Computed properties of KRbPdH2 (Cmcm)

This crystal was modelled from Rb2PdH2 (I4/mmm; itself a constructed crystal) by replacing 50% of the Rb by K in an ordered pattern.

Method
Our DFT code relaxed the cell in r2SCAN, with our DFT code's soft PAW datasets, plane waves to 500 eV, Gaussian smearing of 0.02 eV. That geometry also served for the hybrid HSE06 (Quantum ESPRESSO). A copy was also relaxed with PBEsol (our DFT code).

Computing times, on virtual CPUs of a shared AMD EPYC server
Method | k-points | One run
r2SCAN (our DFT code) | 4×4×4 | 40 s on 1 CPU
PBEsol (our DFT code) | 4×4×4 | 20 s on 1 CPU
r2SCAN+D3(BJ) (our DFT code) | 4×4×4 | 23 s on 1 CPU
HSE06 (Quantum ESPRESSO) | 3×2×3 | not given
DD-RSH-CAM (our DFT code) | 3×2×3 | 58 s on 1 CPU
One run is the wall time to compute the 10-atom cell from scratch, at fixed geometry with those k-points, plus any analysis of its bands, orbitals and charges, which differs between methods. One run of DD-RSH-CAM (our DFT code) leaves out the run for its permittivity.

The HSE06 k-mesh misses a band edge, which was reached by a step of 0.35 eV along the r2SCAN bands.

Properties
Band gap (eV): r2SCAN gives 1.28, HSE06 gives 1.67, PBEsol gives 0.96
Formation energy (eV/atom): r2SCAN gives −0.300, PBEsol gives −0.228
Volume per atom (Å³): r2SCAN gives 22.19, PBEsol gives 21.50
Mean static permittivity: r2SCAN gives 9.0
Bulk modulus (GPa): PBEsol gives 17
Harmonic-mean electron mass (m_e): r2SCAN gives 0.357, PBEsol gives 0.314

In r2SCAN the gap is indirect; the valence edge is mainly Pd d and Pd s. The hybrid DD-RSH-CAM in our DFT code disagrees on the band gap, giving 2.25 eV.

Stability
At 0 K, r2SCAN finds no imaginary vibration at the zone centre. Its r2SCAN energy of mixing from Rb2PdH2 and K2PdH2 in the I4/mmm structure is +5 meV/atom.

Structure
{"space_group": "Cmcm (No. 63)", "abc_angstrom": [5.962, 12.521, 5.943], "angles": [90, 90, 90], "sites": [["H", "4c", 0, 0.1077, 0.75], ["H", "4c", 0, 0.6222, 0.25], ["K", "4c", 0, 0.1188, 0.25], ["Rb", "4c", 0, 0.3894, 0.25], ["Pd", "4c", 0, 0.2433, 0.75]]}